Relaxed structures: Pn-3m SiC2N4(110) on R-3m RbLaS2(10-14)

2 cells of SiC2N4(110) on 3 of RbLaS2(10-14), with [1-10] along [20-2-1]; the film is strained by −3.0% and −3.3% in the plane and +4.1% along its normal. The learned potential PET-MAD placed the film on the substrate, for up to three pairs of terminations. DFT then relaxed up to 6 Å on each side of the interface, with the rest of the substrate held and the rest of the film rigid, and the same atoms of each slab alone.

The strained slab of Pn-3m SiC2N4(110) alone (32 C, 64 N and 16 Si atoms), relaxed in r2SCAN+rVV10:
112
Lattice="0 9.0807 0 -12.8858 0 0 0 0 33.6" pbc="T T F"
N -5.79 4.513 7.899
N -1.134 4.611 7.998
C -6.57 5.438 8.057
N -7.336 6.365 8.146
C -0.459 3.659 8.165
N -12.643 2.587 8.313
N -4.245 2.263 8.373
C -3.79 1.186 8.579
N -3.396 0.028 8.714
N -9.419 8.056 8.778
Si -4.897 3.68 9.056
C -10.166 8.951 9.121
N -10.949 0.724 9.43
Si -11.492 2.342 9.448
N -10.071 3.328 9.396
Si -8.417 6.859 9.382
C -9.683 4.434 9.658
N -3.627 4.639 9.653
C -2.999 5.646 9.664
Si -2.328 8.299 9.651
N -2.397 6.698 9.852
N -9.241 5.522 9.984
N -5.832 3.219 10.384
N -1.282 0.074 10.582
N -7.49 7.466 10.669
N -12.045 2.604 11.08
C -6.48 3.619 11.325
C -0.454 8.83 11.432
C -6.772 8.006 11.457
C -12.821 3.317 11.655
N -6.047 8.592 12.235
N -7.121 3.999 12.265
N -0.703 4.053 12.255
N -12.534 8.553 12.252
C -9.822 6.262 13.633
C -3.379 6.262 13.633
N -10.503 7.246 13.611
N -4.06 7.246 13.611
Si -11.576 8.533 13.646
Si -5.133 8.533 13.646
N -10.536 0.764 13.667
N -4.093 0.764 13.667
C -9.824 1.725 13.67
C -3.381 1.725 13.67
N -9.092 2.677 13.681
N -2.649 2.677 13.681
Si -8.065 3.998 13.655
Si -1.622 3.998 13.655
N -9.148 5.274 13.671
N -2.705 5.274 13.671
N -6.978 4.022 14.944
N -0.535 4.022 14.944
N -12.637 8.503 14.958
N -6.194 8.503 14.958
C -6.582 4.01 16.081
C -0.139 4.01 16.081
C -6.609 8.533 16.089
C -0.167 8.533 16.089
N -12.63 4.01 17.218
N -6.187 4.01 17.218
N -7.034 8.558 17.213
N -0.591 8.558 17.213
C -9.822 1.722 18.522
C -3.379 1.722 18.522
N -10.503 2.705 18.5
N -4.06 2.705 18.5
Si -11.576 3.992 18.535
Si -5.133 3.992 18.535
Si -8.065 8.539 18.544
Si -1.622 8.539 18.544
N -9.148 0.733 18.56
N -2.705 0.733 18.56
N -10.536 5.305 18.556
N -4.093 5.305 18.556
C -9.824 6.265 18.559
C -3.381 6.265 18.559
N -9.092 7.217 18.57
N -2.649 7.217 18.57
N -12.637 3.962 19.847
N -6.194 3.962 19.847
N -6.978 8.562 19.833
N -0.535 8.562 19.833
C -7.046 4.419 20.541
C -0.603 4.419 20.541
C -6.944 8.792 21.021
C -0.501 8.792 21.021
N -7.9 4.953 21.267
N -1.457 4.953 21.267
Si -9.214 4.382 22.068
Si -2.771 4.382 22.068
N -9.326 2.76 22.214
N -2.884 2.76 22.214
N -6.88 9.033 22.203
N -0.437 9.033 22.203
C -10.183 1.944 22.621
C -3.74 1.944 22.621
N -10.303 5.402 22.712
N -3.86 5.402 22.712
N -10.944 1.107 22.919
N -4.501 1.107 22.919
C -10.793 6.506 22.974
C -4.349 6.506 22.974
N -11.297 7.527 23.262
N -4.854 7.527 23.262
Si -12.15 9.048 23.443
Si -5.707 9.048 23.443
N -12.728 0.211 24.914
N -6.285 0.211 24.914
C -6.731 0.775 25.955
C -0.288 0.775 25.955
N -7.141 1.274 26.949
N -0.698 1.274 26.949
